Relaxed structures from a DFT study of the reaction HfCl4 → HfCl3* + Cl* (dissociative adsorption) on bare RuO2(110)

They can include metastable forms and reference structures, such as a clean host or a free molecule. Learned potentials proposed many of the starting structures, and made any amorphous part.

A slab (72 O and 36 Ru atoms, net moment 10.1 μB), relaxed in r2SCAN+rVV10 with the first 36 atoms held:
108
Lattice="11.253 0 0 -4.1649 10.4539 0 0 0 27.5" pbc="T T F"
O 0 0 6
O 8.683 1.742 6
O 6.114 3.484 6
O 3.544 5.227 6
O 0.975 6.969 6
O -1.594 8.711 6
O 2.367 0.725 7.229
Ru 4.341 0.871 7.229
Ru 9.967 0.871 7.229
O 6.316 1.017 7.229
O -0.202 2.467 7.229
Ru 1.772 2.613 7.229
Ru 7.398 2.613 7.229
O 3.746 2.759 7.229
O 8.481 4.21 7.229
Ru -0.797 4.356 7.229
Ru 4.829 4.356 7.229
O 1.177 4.501 7.229
O 5.911 5.952 7.229
Ru 2.26 6.098 7.229
Ru 7.886 6.098 7.229
O -1.392 6.244 7.229
O 3.342 7.694 7.229
Ru -0.31 7.84 7.229
Ru 5.316 7.84 7.229
O 7.29 7.986 7.229
O 0.773 9.436 7.229
Ru -2.879 9.582 7.229
Ru 2.747 9.582 7.229
O 4.721 9.728 7.229
O 0 0 8.457
O 8.683 1.742 8.457
O 6.114 3.484 8.457
O 3.544 5.227 8.457
O 0.975 6.969 8.457
O -1.594 8.711 8.457
O 4.342 0.871 9.102
O 1.772 2.613 9.102
O -0.797 4.355 9.102
O 7.886 6.098 9.102
O 5.316 7.84 9.102
O 2.747 9.583 9.102
Ru 5.627 0 10.327
Ru 3.057 1.742 10.327
Ru 0.487 3.484 10.327
Ru -2.082 5.227 10.327
Ru 6.601 6.969 10.327
Ru 4.031 8.711 10.327
Ru 0 0 10.417
O 1.974 0.145 10.38
O 6.709 1.596 10.38
Ru 8.683 1.742 10.417
O -0.595 1.888 10.38
O 4.14 3.339 10.38
Ru 6.114 3.484 10.417
O 8.088 3.63 10.38
O 1.57 5.081 10.38
Ru 3.544 5.227 10.418
O 5.519 5.372 10.38
O -1 6.823 10.38
Ru 0.975 6.969 10.417
O 2.949 7.115 10.38
O 7.684 8.566 10.38
Ru -1.595 8.711 10.418
O 0.379 8.857 10.38
O 5.114 10.308 10.38
O 4.342 0.871 11.567
O 1.772 2.613 11.567
O -0.798 4.355 11.567
O 7.886 6.098 11.567
O 5.316 7.84 11.567
O 2.747 9.583 11.567
O 0 0 12.342
O 8.683 1.742 12.343
O 6.114 3.484 12.342
O 3.544 5.227 12.343
O 0.975 6.969 12.342
O -1.595 8.711 12.343
Ru 4.342 0.871 13.42
Ru 1.772 2.614 13.42
Ru -0.798 4.355 13.42
Ru 7.886 6.098 13.42
Ru 5.316 7.84 13.42
Ru 2.747 9.583 13.42
O 2.38 0.744 13.611
O 6.303 0.998 13.611
O -0.189 2.486 13.611
O 3.734 2.74 13.611
O 8.494 4.229 13.611
O 1.164 4.482 13.611
O 5.925 5.971 13.611
O -1.406 6.224 13.611
O 3.355 7.714 13.611
O 7.277 7.967 13.611
O 0.785 9.456 13.611
O 4.708 9.709 13.611
Ru 9.969 0.871 13.662
Ru 7.398 2.614 13.662
Ru 4.83 4.355 13.662
Ru 2.259 6.098 13.662
Ru -0.31 7.84 13.662
Ru -2.88 9.583 13.662
O 0 0 14.777
O 8.683 1.742 14.775
O 6.114 3.485 14.778
O 3.544 5.226 14.775
O 0.975 6.969 14.777
O -1.595 8.711 14.775

A slab (4 Cl, 1 Hf, 72 O and 36 Ru atoms, net moment 8.6 μB), relaxed in r2SCAN+rVV10 with the first 36 atoms held:
113
Lattice="11.253 0 0 -4.1649 10.4539 0 0 0 27.5" pbc="T T F"
O 0 0 6
O 8.683 1.742 6
O 6.114 3.484 6
O 3.544 5.227 6
O 0.975 6.969 6
O -1.594 8.711 6
O 2.367 0.725 7.229
Ru 4.341 0.871 7.229
Ru 9.967 0.871 7.229
O 6.316 1.017 7.229
O -0.202 2.467 7.229
Ru 1.772 2.613 7.229
Ru 7.398 2.613 7.229
O 3.746 2.759 7.229
O 8.481 4.21 7.229
Ru -0.797 4.356 7.229
Ru 4.829 4.356 7.229
O 1.177 4.501 7.229
O 5.911 5.952 7.229
Ru 2.26 6.098 7.229
Ru 7.886 6.098 7.229
O -1.392 6.244 7.229
O 3.342 7.694 7.229
Ru -0.31 7.84 7.229
Ru 5.316 7.84 7.229
O 7.29 7.986 7.229
O 0.773 9.436 7.229
Ru -2.879 9.582 7.229
Ru 2.747 9.582 7.229
O 4.721 9.728 7.229
O 0 0 8.457
O 8.683 1.742 8.457
O 6.114 3.484 8.457
O 3.544 5.227 8.457
O 0.975 6.969 8.457
O -1.594 8.711 8.457
O 4.336 0.868 9.11
O 1.771 2.607 9.11
O -0.798 4.349 9.105
O 7.881 6.093 9.103
O 5.314 7.834 9.103
O 2.741 9.58 9.105
Ru 5.613 0.006 10.34
Ru 0.498 3.474 10.34
Ru 9.167 5.222 10.324
Ru 6.599 6.966 10.333
Ru 4.028 8.706 10.324
O 1.973 0.143 10.385
O 6.705 1.595 10.378
Ru 3.054 1.738 10.355
Ru 8.68 1.737 10.417
O -0.598 1.886 10.381
O 4.136 3.334 10.373
Ru 6.109 3.481 10.42
O 8.085 3.625 10.389
O 1.57 5.077 10.378
Ru 3.543 5.221 10.42
O 5.517 5.37 10.384
O -1.001 6.815 10.363
Ru 0.971 6.964 10.418
O 2.945 7.111 10.389
O 7.68 8.56 10.373
Ru -1.595 8.703 10.399
O 0.379 8.854 10.381
O 5.107 10.304 10.364
Ru 7.081 10.451 10.399
O 4.354 0.885 11.601
O 1.781 2.629 11.601
O -0.798 4.364 11.559
O 7.883 6.089 11.575
O 5.309 7.835 11.575
O 2.754 9.586 11.559
O 6.097 3.474 12.341
O 3.541 5.207 12.341
O -1.58 8.665 12.303
O 7.04 10.451 12.304
O 8.662 1.723 12.354
O 0.965 6.942 12.354
Ru -0.814 4.354 13.41
Ru 7.879 6.092 13.432
Ru 5.313 7.832 13.432
Ru 2.752 9.566 13.41
O 2.354 0.704 13.483
Ru 4.334 0.844 13.528
O -0.233 2.483 13.509
Ru 1.75 2.596 13.528
O 7.28 7.97 13.52
O 0.799 9.414 13.51
Ru -2.898 9.555 13.487
Ru 9.953 0.887 13.624
O 6.304 0.978 13.615
O 3.722 2.724 13.62
O 8.479 4.224 13.618
O 1.146 4.476 13.615
O 5.919 5.963 13.628
O -1.411 6.234 13.639
O 3.356 7.697 13.617
Ru -0.29 7.831 13.625
O 4.719 9.708 13.639
Ru 7.373 2.605 13.674
Ru 4.812 4.331 13.677
Ru 2.262 6.071 13.674
O 0.092 0.044 14.826
O 8.668 1.759 14.754
O 6.094 3.476 14.791
O 3.544 5.207 14.792
O 0.995 6.961 14.754
O -1.587 8.812 14.826
Cl 4.217 0.584 15.892
Cl 1.551 2.392 15.891
Hf -2.515 10.121 16.135
Cl 7.432 8.192 16.758
Cl 1.985 0.168 18.401

A slab (4 Cl, 1 Hf, 72 O and 36 Ru atoms, net moment 8.6 μB), relaxed in r2SCAN+rVV10 with the first 36 atoms held:
113
Lattice="11.253 0 0 -4.1649 10.4539 0 0 0 27.5" pbc="T T F"
O 0 0 6
O 8.683 1.742 6
O 6.114 3.484 6
O 3.544 5.227 6
O 0.975 6.969 6
O -1.594 8.711 6
O 2.367 0.725 7.229
Ru 4.341 0.871 7.229
Ru 9.968 0.871 7.229
O 6.316 1.017 7.229
O -0.202 2.468 7.229
Ru 1.772 2.613 7.229
Ru 7.398 2.613 7.229
O 3.746 2.759 7.229
O 8.481 4.21 7.229
Ru -0.797 4.356 7.229
Ru 4.829 4.356 7.229
O 1.177 4.501 7.229
O 5.911 5.952 7.229
Ru 2.26 6.098 7.229
Ru 7.886 6.098 7.229
O -1.392 6.244 7.229
O 3.342 7.694 7.229
Ru -0.31 7.84 7.229
Ru 5.316 7.84 7.229
O 7.29 7.986 7.229
O 0.773 9.436 7.229
Ru -2.879 9.582 7.229
Ru 2.747 9.582 7.229
O 4.721 9.728 7.229
O 0 0 8.457
O 8.683 1.742 8.457
O 6.114 3.484 8.457
O 3.544 5.227 8.457
O 0.975 6.969 8.457
O -1.594 8.711 8.457
O 4.347 0.874 9.105
O 1.775 2.62 9.103
O -0.792 4.36 9.103
O 7.887 6.104 9.105
O 5.317 7.846 9.111
O 2.752 9.586 9.111
Ru 3.06 1.747 10.324
Ru 0.49 3.488 10.333
Ru -2.079 5.231 10.324
Ru 6.591 6.979 10.34
Ru 1.475 10.448 10.34
Ru 0.008 0.002 10.399
O 1.982 0.149 10.364
O 6.71 1.6 10.381
Ru 8.683 1.75 10.399
O -0.591 1.893 10.373
O 4.143 3.343 10.389
Ru 6.117 3.49 10.417
O 8.089 3.638 10.364
O 1.571 5.083 10.383
Ru 3.545 5.232 10.421
O 5.519 5.377 10.378
O -0.997 6.828 10.389
Ru 0.979 6.972 10.42
O 2.952 7.12 10.373
O 7.687 8.567 10.381
Ru -1.591 8.716 10.418
Ru 4.034 8.716 10.355
O 0.383 8.859 10.378
O 5.116 10.31 10.385
O 4.334 0.868 11.56
O 1.78 2.619 11.575
O -0.795 4.365 11.575
O 7.886 6.09 11.56
O 5.308 7.824 11.601
O 2.735 9.569 11.601
O 0.049 0.002 12.304
O 8.668 1.788 12.304
O 3.547 5.247 12.341
O 0.991 6.979 12.34
O 6.123 3.512 12.354
O -1.573 8.73 12.355
Ru 4.337 0.887 13.41
Ru 1.776 2.622 13.432
Ru -0.791 4.361 13.432
Ru 7.903 6.1 13.41
Ru 9.988 0.899 13.487
O 6.29 1.04 13.509
O -0.191 2.484 13.521
Ru 5.339 7.857 13.528
O 7.322 7.97 13.509
Ru 2.754 9.61 13.528
O 4.735 9.749 13.483
O 2.369 0.746 13.639
Ru 7.378 2.622 13.624
O 3.733 2.756 13.618
O 8.499 4.219 13.638
O 1.169 4.49 13.629
O 5.943 5.978 13.615
O -1.39 6.229 13.619
O 3.366 7.731 13.62
O 0.785 9.475 13.615
Ru -2.864 9.567 13.624
Ru 4.827 4.383 13.674
Ru 2.275 6.123 13.678
Ru -0.284 7.848 13.675
O 8.676 1.64 14.826
O 6.093 3.493 14.754
O 3.544 5.248 14.79
O 0.994 6.976 14.795
O -1.579 8.695 14.753
O 6.997 10.409 14.827
Cl 5.537 8.062 15.891
Cl 2.87 9.87 15.891
Hf 9.602 0.331 16.136
Cl -0.344 2.259 16.759
Cl 5.098 10.286 18.402

A slab (4 Cl, 1 Hf, 72 O and 36 Ru atoms, net moment 8.5 μB), relaxed in r2SCAN+rVV10 with the first 36 atoms held:
113
Lattice="11.253 0 0 -4.1649 10.4539 0 0 0 27.5" pbc="T T F"
O 0 0 6
O 8.683 1.742 6
O 6.114 3.484 6
O 3.544 5.227 6
O 0.975 6.969 6
O -1.594 8.711 6
O 2.367 0.725 7.229
Ru 4.341 0.871 7.229
Ru 9.967 0.871 7.229
O 6.316 1.017 7.229
O -0.202 2.467 7.229
Ru 1.772 2.613 7.229
Ru 7.398 2.613 7.229
O 3.746 2.759 7.229
O 8.481 4.21 7.229
Ru -0.797 4.356 7.229
Ru 4.829 4.356 7.229
O 1.177 4.501 7.229
O 5.911 5.952 7.229
Ru 2.26 6.098 7.229
Ru 7.886 6.098 7.229
O -1.392 6.244 7.229
O 3.342 7.694 7.229
Ru -0.31 7.84 7.229
Ru 5.316 7.84 7.229
O 7.29 7.986 7.229
O 0.773 9.436 7.229
Ru -2.879 9.582 7.229
Ru 2.747 9.582 7.229
O 4.721 9.728 7.229
O 0 0 8.457
O 8.683 1.742 8.457
O 6.114 3.484 8.457
O 3.544 5.227 8.457
O 0.975 6.969 8.457
O -1.594 8.711 8.457
O 4.337 0.876 9.103
O 1.773 2.615 9.105
O -0.796 4.357 9.108
O 7.883 6.103 9.11
O 5.321 7.84 9.112
O 2.754 9.58 9.104
Ru 5.628 0 10.313
Ru 3.04 1.754 10.344
Ru 0.503 3.475 10.341
Ru 9.162 5.236 10.335
Ru 4.044 8.705 10.343
Ru 11.251 0.001 10.398
O 1.974 0.149 10.376
O 6.71 1.597 10.38
Ru 8.685 1.744 10.416
O -0.595 1.891 10.371
O 4.137 3.338 10.378
Ru 6.113 3.486 10.416
O 8.087 3.633 10.379
O 1.573 5.081 10.388
Ru 3.547 5.228 10.417
O 5.522 5.375 10.376
O -0.999 6.824 10.376
Ru 0.975 6.971 10.416
Ru 6.603 6.97 10.356
O 2.952 7.115 10.384
O 7.685 8.565 10.381
Ru -1.591 8.711 10.396
O 0.384 8.857 10.363
O 5.113 10.308 10.381
O -0.797 4.35 11.547
O 4.343 0.87 11.551
O 1.772 2.615 11.619
O 7.883 6.099 11.607
O 5.32 7.837 11.608
O 2.738 9.579 11.559
O 11.24 0.016 12.308
O 6.115 3.491 12.334
O 3.558 5.232 12.332
O -1.566 8.707 12.305
O 8.678 1.75 12.351
O 0.975 6.98 12.355
Ru 4.355 0.883 13.398
Ru -0.784 4.336 13.391
Ru 2.725 9.585 13.411
O 2.408 0.738 13.538
Ru 7.9 6.072 13.514
O -1.372 6.206 13.542
Ru 5.287 7.842 13.515
Ru -2.832 9.645 13.483
O 4.679 9.731 13.544
Ru 9.935 0.87 13.611
O 6.297 1.005 13.62
O -0.215 2.459 13.587
Ru 1.775 2.617 13.595
O 3.763 2.742 13.575
O 8.51 4.208 13.583
O 1.163 4.49 13.582
O 5.926 5.972 13.599
O 3.333 7.716 13.583
Ru -0.307 7.81 13.632
O 7.297 7.992 13.644
O 0.753 9.45 13.636
Ru 7.388 2.627 13.678
Ru 4.84 4.364 13.662
Ru 2.269 6.086 13.658
O 0.988 6.951 14.746
O 8.641 1.743 14.756
O 6.116 3.5 14.79
O 3.562 5.224 14.771
O 7.067 10.313 14.844
O -1.714 8.643 14.868
Hf 7.731 8.652 15.83
Cl 1.787 2.568 15.861
Cl 8.026 6.123 15.955
Cl 5.28 7.979 15.958
Cl -3.058 9.337 17.994

A slab (4 Cl, 1 Hf, 72 O and 36 Ru atoms, net moment 8.2 μB), relaxed in r2SCAN+rVV10 with the first 36 atoms held:
113
Lattice="11.253 0 0 -4.1649 10.4539 0 0 0 27.5" pbc="T T F"
O 0 0 6
O 8.683 1.742 6
O 6.114 3.484 6
O 3.544 5.227 6
O 0.975 6.969 6
O -1.594 8.711 6
O 2.367 0.725 7.229
Ru 4.341 0.871 7.229
Ru 9.967 0.871 7.229
O 6.316 1.017 7.229
O -0.202 2.467 7.229
Ru 1.772 2.613 7.229
Ru 7.398 2.613 7.229
O 3.746 2.759 7.229
O 8.481 4.21 7.229
Ru -0.797 4.356 7.229
Ru 4.829 4.356 7.229
O 1.177 4.501 7.229
O 5.911 5.952 7.229
Ru 2.26 6.098 7.229
Ru 7.886 6.098 7.229
O -1.392 6.244 7.229
O 3.342 7.694 7.229
Ru -0.31 7.84 7.229
Ru 5.316 7.84 7.229
O 7.29 7.986 7.229
O 0.773 9.436 7.229
Ru -2.879 9.582 7.229
Ru 2.747 9.582 7.229
O 4.721 9.728 7.229
O 0 0 8.457
O 8.683 1.742 8.457
O 6.114 3.484 8.457
O 3.544 5.227 8.457
O 0.975 6.969 8.457
O -1.594 8.711 8.457
O 4.347 0.865 9.102
O 1.769 2.613 9.097
O -0.803 4.357 9.105
O 7.879 6.099 9.111
O 5.313 7.84 9.117
O 2.752 9.578 9.112
Ru 3.057 1.742 10.315
Ru 0.486 3.484 10.32
Ru 9.158 5.233 10.342
Ru 1.48 10.441 10.342
O 1.975 0.147 10.37
O 6.714 1.591 10.372
Ru 8.684 1.741 10.416
O -0.594 1.887 10.382
O 4.137 3.338 10.369
Ru 6.115 3.481 10.396
O 8.088 3.63 10.38
O 1.566 5.079 10.366
Ru 3.54 5.228 10.398
O 5.518 5.372 10.379
O -1.004 6.823 10.384
Ru 0.974 6.965 10.418
Ru 6.598 6.968 10.353
O 2.947 7.116 10.384
O 7.681 8.563 10.374
Ru -1.597 8.711 10.414
Ru 4.025 8.712 10.36
O 0.382 8.854 10.39
O 5.113 10.305 10.385
Ru -4.164 10.451 10.415
O 4.338 0.875 11.546
O 1.774 2.613 11.565
O -0.789 4.359 11.558
O 7.883 6.101 11.605
O 5.318 7.838 11.608
O 2.747 9.59 11.618
O 8.695 1.737 12.348
O 6.12 3.468 12.305
O 3.52 5.228 12.31
O -1.61 8.713 12.33
O -4.157 10.445 12.335
O 0.971 6.95 12.354
Ru 4.341 0.858 13.391
Ru 1.762 2.603 13.419
Ru -0.772 4.351 13.409
O 8.527 4.203 13.537
Ru 4.788 4.293 13.492
Ru 7.921 6.09 13.511
Ru 5.31 7.864 13.51
O 0.749 9.461 13.545
O 2.381 0.735 13.615
O 6.288 1.057 13.552
O -0.181 2.48 13.62
Ru 7.43 2.617 13.605
O 3.727 2.723 13.579
O 1.198 4.488 13.645
O 5.909 5.941 13.634
Ru 2.263 6.131 13.628
O -1.378 6.219 13.577
O 3.336 7.717 13.556
O 7.282 7.964 13.59
Ru 2.732 9.603 13.589
O 4.72 9.724 13.586
Ru 9.982 0.853 13.665
Ru -0.324 7.851 13.651
Ru -2.887 9.568 13.674
O 8.716 1.739 14.734
O 0.958 6.995 14.732
O -1.615 8.711 14.784
O -4.145 10.446 14.792
O 6.134 3.615 14.854
O 3.671 5.283 14.876
Hf 5.485 5.29 15.83
Cl 2.602 9.698 15.845
Cl 7.956 5.919 15.95
Cl 5.271 7.794 15.955
Cl 5.01 4.581 17.988

A slab (4 Cl, 1 Hf, 72 O and 36 Ru atoms, net moment 8.2 μB), relaxed in r2SCAN+rVV10 with the first 36 atoms held:
113
Lattice="11.253 0 0 -4.1649 10.4539 0 0 0 27.5" pbc="T T F"
O 0 0 6
O 8.683 1.742 6
O 6.114 3.484 6
O 3.544 5.227 6
O 0.975 6.969 6
O -1.594 8.711 6
O 2.367 0.725 7.229
Ru 4.341 0.871 7.229
Ru 9.967 0.871 7.229
O 6.316 1.017 7.229
O -0.202 2.467 7.229
Ru 1.772 2.613 7.229
Ru 7.398 2.613 7.229
O 3.746 2.759 7.229
O 8.481 4.21 7.229
Ru -0.797 4.356 7.229
Ru 4.829 4.356 7.229
O 1.177 4.501 7.229
O 5.911 5.952 7.229
Ru 2.26 6.098 7.229
Ru 7.886 6.098 7.229
O -1.392 6.244 7.229
O 3.342 7.694 7.229
Ru -0.31 7.84 7.229
Ru 5.316 7.84 7.229
O 7.29 7.986 7.229
O 0.773 9.436 7.229
Ru -2.879 9.582 7.229
Ru 2.747 9.582 7.229
O 4.721 9.728 7.229
O 0 0 8.457
O 8.683 1.742 8.457
O 6.114 3.484 8.457
O 3.544 5.227 8.457
O 0.975 6.969 8.457
O -1.594 8.711 8.457
O 4.347 0.869 9.105
O 1.775 2.613 9.097
O -0.802 4.362 9.102
O 7.881 6.103 9.112
O 5.32 7.84 9.117
O 2.753 9.581 9.111
Ru 3.059 1.742 10.32
Ru 0.488 3.484 10.315
Ru 9.153 5.24 10.342
Ru 1.475 10.447 10.342
O 1.978 0.147 10.365
O 6.709 1.596 10.381
Ru 8.682 1.745 10.396
O -0.593 1.889 10.369
O 4.138 3.34 10.382
Ru 6.113 3.485 10.416
O 8.084 3.636 10.372
O 1.57 5.079 10.37
Ru 3.544 5.229 10.416
O 5.519 5.376 10.385
O -1.002 6.826 10.39
Ru 0.977 6.969 10.414
Ru 6.607 6.968 10.36
O 2.951 7.118 10.374
O 7.685 8.564 10.383
Ru -1.594 8.715 10.418
Ru 4.035 8.712 10.353
O 0.383 8.857 10.384
O 5.115 10.308 10.379
Ru -4.161 10.452 10.397
O -0.794 4.351 11.546
O 4.333 0.868 11.558
O 1.771 2.613 11.565
O 7.885 6.09 11.618
O 5.314 7.842 11.608
O 2.749 9.579 11.605
O 8.677 1.758 12.304
O 6.102 3.489 12.349
O 3.537 5.235 12.335
O 0.99 6.968 12.331
O -4.141 10.452 12.31
O -1.593 8.731 12.354
Ru 4.316 0.875 13.409
Ru 1.783 2.623 13.419
Ru -0.796 4.369 13.391
Ru 10.01 0.933 13.492
O 6.27 1.023 13.537
O -1.369 6.219 13.545
Ru 5.322 7.816 13.51
Ru 2.711 9.59 13.511
O 2.346 0.739 13.645
O -0.182 2.503 13.578
Ru 7.368 2.61 13.606
O 3.725 2.746 13.62
O 8.51 4.169 13.552
O 1.163 4.491 13.616
O 5.912 5.956 13.586
Ru 7.9 6.077 13.589
O 3.351 7.716 13.59
O 7.296 7.963 13.557
Ru -2.884 9.549 13.628
O 0.758 9.46 13.577
O 4.723 9.739 13.634
Ru 4.814 4.373 13.665
Ru 2.267 6.113 13.674
Ru -0.297 7.829 13.65
O 6.082 3.487 14.734
O -1.579 8.686 14.732
O 3.524 5.234 14.792
O 0.994 6.97 14.784
O 8.663 1.612 14.853
O 6.962 10.396 14.876
Cl 8.03 5.982 15.845
Hf 5.147 10.39 15.829
Cl 5.362 7.885 15.955
Cl 2.676 9.761 15.95
Cl 9.786 0.645 17.987

A slab (4 Cl, 1 Hf, 72 O and 36 Ru atoms, net moment 8.5 μB), relaxed in r2SCAN+rVV10 with the first 36 atoms held:
113
Lattice="11.253 0 0 -4.1649 10.4539 0 0 0 27.5" pbc="T T F"
O 0 0 6
O 8.683 1.742 6
O 6.114 3.484 6
O 3.544 5.227 6
O 0.975 6.969 6
O -1.594 8.711 6
O 2.367 0.725 7.229
Ru 4.341 0.871 7.229
Ru 9.968 0.871 7.229
O 6.316 1.017 7.229
O -0.202 2.468 7.229
Ru 1.772 2.613 7.229
Ru 7.398 2.613 7.229
O 3.746 2.759 7.229
O 8.481 4.21 7.229
Ru -0.797 4.356 7.229
Ru 4.829 4.356 7.229
O 1.177 4.501 7.229
O 5.911 5.952 7.229
Ru 2.26 6.098 7.229
Ru 7.886 6.098 7.229
O -1.392 6.244 7.229
O 3.342 7.694 7.229
Ru -0.31 7.84 7.229
Ru 5.316 7.84 7.229
O 7.29 7.986 7.229
O 0.773 9.436 7.229
Ru -2.879 9.582 7.229
Ru 2.747 9.582 7.229
O 4.721 9.728 7.229
O 0 0 8.457
O 8.683 1.742 8.457
O 6.114 3.484 8.457
O 3.544 5.227 8.457
O 0.975 6.969 8.457
O -1.594 8.711 8.457
O 4.335 0.873 9.103
O 1.771 2.612 9.105
O -0.798 4.354 9.109
O 7.881 6.099 9.111
O 5.318 7.836 9.112
O 2.752 9.577 9.104
Ru 3.04 1.753 10.345
Ru 0.502 3.473 10.341
Ru 9.159 5.232 10.335
Ru 4.042 8.702 10.343
Ru 1.462 10.452 10.314
O 1.974 0.148 10.378
O 6.711 1.592 10.363
Ru 8.682 1.741 10.416
O -0.594 1.885 10.388
O 4.136 3.338 10.376
Ru 6.116 3.481 10.396
O 8.087 3.629 10.376
O 1.567 5.079 10.371
Ru 3.542 5.229 10.399
O 5.52 5.372 10.381
O -1.003 6.823 10.379
Ru 0.973 6.967 10.416
Ru 6.601 6.967 10.356
O 2.948 7.116 10.381
O 7.683 8.562 10.376
Ru -1.596 8.711 10.416
O 0.379 8.856 10.38
O 5.114 10.305 10.384
Ru -4.165 10.45 10.417
O -0.792 4.357 11.547
O 4.343 0.87 11.551
O 1.77 2.612 11.62
O 7.884 6.1 11.607
O 5.321 7.838 11.608
O 2.746 9.592 11.559
O 6.129 3.459 12.305
O 3.524 5.233 12.308
O -1.6 8.708 12.334
O 7.089 10.439 12.332
O 8.674 1.738 12.355
O 0.965 6.971 12.352
Ru 4.336 0.854 13.398
Ru -0.774 4.351 13.392
Ru 2.736 9.602 13.411
O 3.75 2.716 13.538
O 8.524 4.204 13.542
Ru 4.789 4.287 13.483
Ru 7.915 6.094 13.514
O 3.324 7.732 13.544
Ru 5.304 7.866 13.515
O 2.389 0.716 13.575
O 6.296 1.029 13.637
O -0.197 2.485 13.582
Ru 1.77 2.609 13.595
Ru 7.428 2.621 13.632
O 1.18 4.516 13.587
O 5.908 5.943 13.644
Ru 2.248 6.129 13.611
O -1.381 6.218 13.583
O 7.277 7.965 13.599
O 0.776 9.459 13.62
O 4.698 9.729 13.584
Ru 9.983 0.866 13.658
Ru -0.327 7.845 13.678
Ru -2.884 9.569 13.662
O 8.705 1.736 14.745
O 3.667 5.299 14.844
O 0.958 7.009 14.756
O -1.609 8.703 14.79
O -4.155 10.438 14.772
O 6.133 3.62 14.868
Hf 5.455 5.296 15.83
Cl 1.821 2.616 15.862
Cl 7.914 5.958 15.955
Cl 5.173 7.822 15.958
Cl 4.991 4.612 17.994
